Monoclinic Y2ZnIn3 from first principles

This crystal was built from Ca2ZnIn3 (Cm; itself a constructed crystal) by replacing Ca by Y.

Method
The geometry is from PBEsol (420 eV cutoff) under symmetry constraints. Values from the machine-learned potential SevenNet-0 follow a separate relaxation.

Computing times, on virtual CPUs of a shared AMD EPYC server
Method | k-points | One run
PBEsol | 9×9×7 | 1.8 min on 1 CPU
r2SCAN | 9×9×7 | 1.8 min on 1 CPU
HSE06 | 7×7×6 | 92 s on 6 CPUs
SevenNet-0 | n/a | under 1 s on 1 CPU
One run is the wall time to compute the 6-atom cell from scratch, at fixed geometry with those k-points, plus any analysis of its bands, orbitals and charges, which differs between methods.

The plasma energy is the unscreened one, from the bands' slopes on the Fermi surface, which was sampled on a fine grid of its own, and not on the k-mesh. It is not the plasmon's energy, which is shifted by transitions between bands. Among metals that have been measured, Drude fits to optical data mostly come within 10% of such values for simple and noble metals. They are up to about 40% lower for transition metals and their compounds, and lower still for strongly correlated ones. The mean over directions is a root mean square. The product ρλ of resistivity and mean free path follows from the Fermi surface alone, which was sampled on a fine grid of its own, and not on the k-mesh. It assumes one mean free path λ for all electrons, and gives neither ρ nor λ by itself. The smaller it is, the less resistivity a thin film's or wire's surfaces add. As a guide to real films it is rough: among metals that have been measured, fits to resistivity against thickness match it for some, and are larger for most, at times tenfold. The mean over directions is a harmonic one.

Structure
The crystal is monoclinic (Cm). Its primitive cell in POSCAR format:
Y2ZnIn3
1.0
5.4182 -2.3688 0.0913
5.4182 2.3688 0.0913
-4.7496 0 5.3196
Y Zn In
2 1 3
Direct
0.9751 0.9751 0.9728
0.9589 0.9589 0.4586
0.64 0.64 0.4293
0.6316 0.6316 0.8542
0.3161 0.3161 0.0674
0.2881 0.2881 0.541

Stability
At 0 K, PBEsol finds an imaginary vibration in a supercell of 108 atoms, which may only come from too few k-points.

Properties
Formation energy (eV/atom): PBEsol gives −0.494, SevenNet-0 gives −0.475
Volume per atom (Å³): PBEsol gives 23.10, SevenNet-0 gives 24.22
Drude plasma energy (mean over directions), in eV: PBEsol gives 3.54
Resistivity times mean free path, ρλ (mean over directions), in 10⁻¹⁶ Ω m²: PBEsol gives 20.3

It has no band gap in PBEsol. It has none in HSE06 either.